Relaxed crystal structures

Mg4VO5 (P-3m1), relaxed in r2SCAN+U:
{"group": "P-3m1", "cell": {"a": 2.981, "c": 36.873}, "sites": [["V", "1a", 0, 0, 0], ["O", "2d", "1/3", "2/3", 0.0352], ["V", "2d", "1/3", "2/3", 0.9296], ["O", "2c", 0, 0, 0.1061], ["Mg", "2d", "1/3", "2/3", 0.1382], ["O", "2d", "1/3", "2/3", 0.8289], ["Mg", "2c", 0, 0, 0.204], ["O", "2d", "1/3", "2/3", 0.2369], ["Mg", "2d", "1/3", "2/3", 0.7302], ["O", "2c", 0, 0, 0.3027], ["Mg", "2d", "1/3", "2/3", 0.3356], ["O", "2d", "1/3", "2/3", 0.6316], ["Mg", "2c", 0, 0, 0.4013], ["O", "2d", "1/3", "2/3", 0.4342], ["Mg", "2d", "1/3", "2/3", 0.5329], ["O", "1b", 0, 0, 0.5]]}
